Relaxed surfaces of NaGa2Zn9 (I41/amd)

Miller indices refer to the conventional cell with roughly a = 10.7 Å, c = 6.8 Å. A slab's termination, or an adsorbate's site, needn't be the most stable one. Unless it was free, the lattice is the bulk crystal's, which may come from another functional.

A (411) slab (20 Ga, 10 Na and 90 Zn atoms), relaxed in r2SCAN with the first 43 atoms held:
120
Lattice="12.6089 0 0 1.2945 12.7143 0 0 0 27.2952" pbc="T T F"
Ga 1.294 10.53 11.562
Zn 0.853 0.303 11.835
Zn 7.365 2.431 11.842
Zn 8.677 4.636 11.864
Zn 10.957 6.692 11.904
Na 10.276 9.872 11.861
Zn 11.531 4.097 12.109
Zn 7.865 12.203 12.206
Zn 4.065 5.877 12.275
Zn 3.022 8.556 12.461
Zn 1.061 2.818 12.692
Zn 9.043 0.263 12.829
Ga 5.052 1.541 12.761
Ga 11.356 1.541 12.761
Ga 5.699 7.898 12.761
Zn 8.376 7.24 13.06
Zn 7.333 9.918 13.246
Zn 3.534 3.593 13.315
Zn 12.476 11.699 13.412
Zn 13.05 9.104 13.617
Zn 2.739 0.65 13.679
Zn 9.25 2.778 13.686
Na 1.122 5.923 13.66
Zn 2.721 11.159 13.657
Ga 10.104 5.265 13.959
Zn 10.957 7.752 14.233
Zn 4.86 9.881 14.24
Zn 7.158 1.427 14.302
Na 6.477 4.607 14.259
Zn 6.172 12.086 14.261
Zn 9.026 11.546 14.507
Zn 4.065 6.938 14.604
Zn 0.266 0.612 14.673
Zn 11.831 3.291 14.859
Zn 11.165 10.268 15.089
Ga 1.9 2.633 15.158
Zn 6.538 7.712 15.227
Ga 2.547 8.99 15.158
Ga 8.851 8.99 15.158
Zn 4.577 1.974 15.458
Zn 3.534 4.653 15.644
Zn 13.638 11.042 15.713
Zn 8.677 6.434 15.81
Zn 10.146 3.551 7.676
Ga 12.103 5.238 7.785
Zn 8.986 5.833 7.927
Zn 1.496 9.952 7.899
Ga 12.541 11.93 8.123
Zn 9.816 1.206 8.344
Zn 4.053 10.624 8.342
Ga 6.178 11.934 8.301
Zn 1.964 5.049 8.445
Zn 0.88 7.517 8.383
Na 7.085 3.422 8.545
Zn 6.395 9.449 8.495
Zn 6.844 6.963 8.583
Zn 11.725 9.458 8.624
Zn 2.936 0.616 8.846
Zn 9.02 8.894 8.828
Zn 10.203 11.384 8.84
Ga 3.53 3.081 8.863
Na 12.83 2.385 9.169
Zn 4.581 5.47 9.245
Zn 11.037 7.204 9.232
Zn 2.137 11.998 9.444
Zn 10.463 4.76 9.935
Zn 2.721 9.233 9.926
Zn 7.928 11.068 9.883
Zn 5.332 1.049 10.087
Zn 4.923 7.98 10.07
Ga 7.973 0.585 10.152
Ga 2.54 6.763 10.381
Zn 12.839 5.536 10.465
Ga 8.802 6.802 10.48
Zn 9.818 2.417 10.735
Zn 12.237 12.629 10.687
Zn 7.313 8.796 10.947
Zn 2.37 4.254 11.044
Zn 5.094 3.621 11.057
Zn 6.467 5.843 11.091
Zn 12.928 8.167 11.066
Zn 2.913 1.749 11.176
Na 4.929 11.162 11.358
Na 9.963 0.611 15.795
Zn 11.447 5.817 16.144
Zn 12.821 8.04 16.09
Zn 9.452 3.805 16.177
Zn 6.731 10.238 16.183
Ga 6.225 0.058 16.282
Na 3.95 12.099 16.517
Zn 1 4.602 16.637
Zn 2.415 6.855 16.709
Zn 4.662 8.742 16.681
Zn 7.368 2.426 16.823
Zn 0.257 1.815 16.893
Zn 5.129 6.257 17.102
Zn 10.371 8.139 17.2
Zn 9.372 10.642 17.403
Ga 5.191 3.705 17.456
Zn 7.381 4.999 17.503
Ga 12.076 10.044 17.694
Zn 2.121 9.393 17.818
Zn 9.652 5.858 18.157
Zn 9.465 2.178 18.284
Ga 11.337 3.994 18.313
Zn 1.251 11.849 18.263
Zn 7.761 0.303 18.411
Zn 3.032 5.027 18.428
Zn 5.517 1.336 18.473
Na 7.382 8.061 18.528
Zn 7.054 11.357 18.538
Zn 11.361 12.277 18.664
Zn 3.374 2.475 18.87
Zn 4.75 10.029 18.888
Zn 1.06 3.371 18.959
Na 12.843 6.812 19.017
Ga 3.74 7.656 19.004
Zn 11.707 1.501 19.148
Zn 1.476 0.857 19.2
Zn 4.972 12.519 19.331

A (321) slab (16 Ga, 8 Na and 72 Zn atoms), relaxed in r2SCAN with the first 38 atoms held:
96
Lattice="8.2168 0 0 0.9288 17.3736 0 0 0 25.6992" pbc="T T F"
Zn 2.816 8.605 10.966
Zn 8.248 13.429 11.134
Zn 1.211 10.595 11.18
Na 5.434 3.815 11.39
Zn 3.826 11.035 11.389
Zn 0.296 2.785 11.596
Zn 7.84 15.921 11.587
Ga 0.729 0.181 11.726
Ga 4.837 0.181 11.726
Ga 5.302 8.867 11.726
Zn 2.763 1.814 11.866
Zn 2.091 14.95 11.856
Zn 6.777 6.7 12.064
Na 5.169 13.92 12.063
Zn 2.355 4.306 12.318
Zn 1.175 7.14 12.273
Zn 7.787 9.13 12.487
Zn 3.976 6.651 12.736
Zn 2.221 12.459 12.796
Zn 6.871 1.321 12.904
Ga 7.952 11.703 13.073
Zn 8.105 4.711 13.242
Zn 5.467 10.947 13.35
Zn 3.712 16.755 13.409
Zn 8.118 14.275 13.658
Zn 4.404 1.726 13.827
Zn 6.512 16.266 13.872
Na 2.519 9.486 14.082
Zn 0.911 16.706 14.081
Zn 3.996 4.218 14.28
Zn 5.597 8.456 14.289
Ga 1.922 5.851 14.419
Ga 6.03 5.851 14.419
Ga 2.386 14.538 14.419
Zn 6.464 3.247 14.549
Zn 8.064 7.484 14.559
Na 1.325 2.217 14.756
Zn 3.862 12.371 14.757
Zn 7.783 1.223 7.746
Ga 5.536 0.384 7.755
Zn 1.49 5.637 8.154
Zn 6.581 10.907 8.202
Zn 4.104 16.861 8.175
Zn 5.879 2.967 8.333
Zn 2.86 7.669 8.35
Ga 0.207 3.514 8.544
Zn 4.196 4.99 8.534
Zn 4.809 9.279 8.517
Na 1.07 15.513 8.623
Zn 6.698 5.371 8.878
Zn 2.429 10.225 8.885
Ga 8.691 11.875 8.887
Ga 4.418 11.947 8.982
Zn 4.147 14.464 8.965
Na 8.028 8.33 9.192
Zn 6.568 13.376 9.153
Zn 1.475 1.082 9.293
Zn 4.051 1.618 9.467
Zn 6.23 15.873 9.576
Zn 2.436 3.54 9.785
Zn 5.13 7.089 9.843
Zn 6.872 0.919 10.198
Zn 2.429 12.983 10.173
Ga 2.773 6.063 10.49
Zn 8.453 5.229 10.685
Zn 3.746 16.428 10.662
Zn 6.587 11.19 10.889
Zn 6.531 12.783 15.013
Zn 7.595 10.009 15.092
Zn 4.875 14.795 15.192
Zn 1.073 12.22 15.271
Zn 6.547 0.808 15.444
Ga 3.978 0.046 15.627
Zn 4 6.863 15.755
Zn 5.211 10.425 15.998
Zn 2.472 16.451 16.233
Zn 8.169 5.15 16.648
Zn 1.439 7.348 16.607
Zn 2.676 4.812 16.698
Zn 5.374 4.878 16.72
Na 7.852 15.108 16.938
Zn 3.393 8.928 16.959
Zn 1.051 9.939 17.064
Ga 6.808 2.824 17.227
Ga 3.216 11.445 17.17
Zn 5.22 13.174 17.244
Ga 7.161 11.513 17.346
Zn 2.803 14.118 17.264
Zn 8.224 0.725 17.433
Zn 4.066 2.801 17.377
Na 6.591 7.906 17.382
Zn 1.226 2.999 17.647
Zn 4.8 15.77 17.725
Zn 5.374 0.526 17.829
Zn 2.622 0.79 17.776
Zn 1.081 12.489 17.929

A (301) slab (16 Ga, 8 Na and 72 Zn atoms), relaxed in r2SCAN with the first 33 atoms held:
96
Lattice="10.5393 0 0 5.2696 11.643 0 0 0 27.8668" pbc="T T F"
Zn 7.904 8.486 12.109
Zn 5.737 0.214 12.385
Zn 10.072 0.214 12.385
Ga 2.635 3.436 12.501
Ga 5.27 9.258 12.501
Ga 10.539 9.258 12.501
Zn 5.737 6.659 12.616
Zn 10.072 6.659 12.616
Zn 13.174 10.029 12.892
Zn 4.803 2.346 13.467
Zn 11.006 2.346 13.467
Zn 6.625 4.291 13.458
Zn 9.184 4.291 13.458
Na 7.904 11.572 13.675
Zn 3.914 5.246 13.942
Zn 11.895 5.246 13.942
Ga 7.904 6.522 14.067
Zn 3.914 7.799 14.191
Zn 11.895 7.799 14.191
Na 7.904 1.472 14.459
Zn 6.625 8.754 14.676
Zn 9.184 8.754 14.676
Zn 11.006 10.699 14.667
Zn 15.342 10.699 14.667
Zn 2.635 3.015 15.242
Zn 5.737 6.386 15.518
Zn 10.072 6.386 15.518
Ga 5.27 3.787 15.633
Ga 10.539 3.787 15.633
Ga 13.174 9.608 15.633
Zn 4.803 1.187 15.749
Zn 11.006 1.187 15.749
Zn 7.904 4.558 16.025
Na 13.174 10.807 7.6
Na 2.635 0.705 8.243
Zn 3.873 8.028 8.527
Zn 11.936 8.028 8.527
Zn 5.616 9.944 8.488
Zn 10.193 9.944 8.488
Zn 7.904 2.4 9.145
Ga 5.39 3.256 9.108
Ga 10.419 3.256 9.108
Ga 7.904 9.053 9.135
Zn 4.43 5.676 9.245
Zn 11.379 5.676 9.245
Zn 5.7 0.619 9.375
Zn 10.109 0.619 9.375
Zn 2.635 3.856 9.818
Na 7.904 5.394 10.224
Zn 5.821 7.802 10.205
Zn 9.988 7.802 10.205
Zn 11.906 9.832 10.417
Zn 14.442 9.832 10.417
Zn 6.645 10.777 10.828
Zn 9.164 10.777 10.828
Ga 7.904 0.42 10.916
Zn 1.306 1.746 10.951
Zn 3.964 1.746 10.951
Na 13.174 6.981 11.428
Zn 6.593 2.609 11.509
Zn 9.216 2.609 11.509
Zn 4.854 4.483 11.528
Zn 10.955 4.483 11.528
Zn 4.847 8.558 16.645
Zn 10.962 8.558 16.645
Zn 6.606 10.466 16.595
Zn 9.203 10.466 16.595
Na 13.174 6.101 16.767
Ga 2.635 0.998 17.235
Zn 11.885 11.378 17.164
Zn 14.464 11.378 17.164
Zn 6.616 2.293 17.441
Zn 9.193 2.293 17.441
Na 7.904 7.575 17.433
Zn 5.776 5.217 17.725
Zn 10.033 5.217 17.725
Zn 3.888 3.258 17.827
Zn 11.921 3.258 17.827
Zn 13.174 9.22 18.377
Zn 0.49 0.892 18.766
Zn 4.779 0.892 18.766
Ga 7.904 4.047 18.884
Ga 5.225 10.008 18.949
Ga 10.584 10.008 18.949
Zn 4.876 7.395 18.952
Zn 10.933 7.395 18.952
Zn 7.904 10.536 19.011
Zn 5.616 3.236 19.72
Zn 10.192 3.236 19.72
Zn 3.954 5.036 19.818
Zn 11.855 5.036 19.818
Ga 13.174 7.131 19.856
Zn 6.529 5.805 20.173
Zn 9.28 5.805 20.173
Zn 6.713 8.427 20.217
Zn 9.096 8.427 20.217

A (111) slab (20 Ga, 10 Na and 90 Zn atoms), relaxed in r2SCAN with the first 42 atoms held:
120
Lattice="12.6089 0 0 -3.7995 12.0228 0 0 0 27.5694" pbc="T T F"
Zn 4.579 4.353 11.734
Zn 2.887 6.412 11.697
Na 6.779 1.962 11.883
Zn -1.425 7.973 11.883
Zn 9.722 0.584 12.032
Zn 8.396 11.613 12.069
Ga 3.152 2.31 12.517
Zn 0.413 5.847 12.515
Zn 8.603 6.842 12.482
Ga 1.252 8.321 12.517
Zn 2.092 10.795 12.518
Zn 6.511 9.8 12.552
Zn 9.191 4.035 13.001
Zn 6.718 5.029 12.965
Na -0.475 2.658 13.151
Zn 3.93 8.669 13.151
Zn 1.725 0.267 13.3
Zn -0.382 10.231 13.337
Zn 4.23 11.471 13.749
Zn 4.579 0.552 13.82
Zn 2.299 4.466 13.786
Ga -1.9 6.011 13.785
Ga 4.405 6.011 13.785
Zn 6.511 7.557 13.783
Zn 9.191 1.792 14.233
Zn 7.084 11.756 14.269
Zn 4.88 3.354 14.419
Na 9.284 9.365 14.419
Zn 2.092 6.994 14.605
Zn -0.382 7.988 14.568
Zn 2.299 2.223 15.017
Zn 6.718 1.228 15.051
Ga 7.557 3.702 15.053
Zn 0.206 5.181 15.088
Zn 8.396 6.175 15.054
Ga 5.657 9.713 15.053
Zn 0.413 0.409 15.501
Zn -0.913 11.439 15.537
Zn 10.234 4.05 15.687
Na 2.03 10.061 15.687
Zn 4.23 7.67 15.836
Zn 5.923 5.611 15.872
Ga 2.772 11.647 7.337
Zn -0.449 3.659 7.595
Zn 0.198 1.261 7.898
Zn 10.236 2.138 7.912
Zn 5.972 7.946 7.985
Na -0.477 11.915 8.02
Zn 1.806 9.409 8.247
Zn 7.621 6.005 8.422
Zn 3.501 7.441 8.439
Ga 8.015 3.356 8.5
Zn 4.388 9.889 8.472
Ga 1.829 3.313 8.613
Zn 8.299 8.583 8.58
Zn 6.089 1.682 8.7
Zn 10.192 4.744 8.663
Zn -3.456 11 8.859
Zn 8.536 0.436 9.019
Na 0.446 6.497 9.149
Zn -1.806 9.047 9.107
Zn 5.853 4.222 9.448
Zn 3.459 5.168 9.358
Zn 6.675 10.284 9.688
Zn 3.926 2.477 9.873
Ga 9.633 6.901 9.934
Ga 11.213 0.813 9.956
Zn 2.268 11.43 9.976
Zn -0.423 3.296 10.184
Zn 0.323 9.599 10.316
Zn 1.429 1.304 10.529
Zn 2.837 8.725 10.566
Zn 9.651 2.806 10.712
Zn 8.046 4.814 10.796
Na 5.779 7.22 10.826
Zn 3.991 0.187 11.217
Zn 1.764 4.085 11.186
Zn 8.585 9.078 11.222
Ga 4.445 10.638 11.191
Ga -1.95 10.681 11.208
Zn 10.865 5.125 11.314
Ga 10.751 1.293 16.349
Ga 4.357 1.39 16.336
Zn 0.185 2.923 16.295
Zn -1.999 6.832 16.282
Zn 7.039 7.915 16.406
Zn 4.746 11.792 16.365
Na 3.026 4.741 16.751
Zn 0.799 7.2 16.82
Zn -0.879 9.202 16.788
Zn 5.89 3.331 16.975
Zn 8.507 2.353 17.111
Zn 7.378 10.697 17.078
Zn 9.247 8.644 17.394
Ga -2.483 11.134 17.548
Ga -0.77 5.064 17.735
Zn 4.96 9.492 17.694
Zn 6.564 0.683 17.774
Zn 5.418 6.825 18.211
Zn 2.966 7.801 18.2
Zn 0.309 11.441 18.156
Na 8.457 5.551 18.434
Zn 10.564 2.95 18.466
Zn 2.751 10.366 18.517
Zn 12.214 0.953 18.614
Zn 2.256 1.32 18.658
Zn 0.579 3.278 18.909
Zn -1.279 7.31 18.911
Ga 0.769 8.899 18.933
Zn 4.717 1.952 19.029
Ga 7.034 8.703 18.981
Zn 1.292 5.851 19.103
Zn 7.222 2.767 19.2
Zn 5.447 4.462 19.308
Na 9.368 0.079 19.447
Zn 2.942 3.675 19.605
Zn -1.426 9.978 19.68
Zn 8.62 10.762 19.738
Ga 3.663 6.072 19.929
Zn 9.335 8.365 19.975
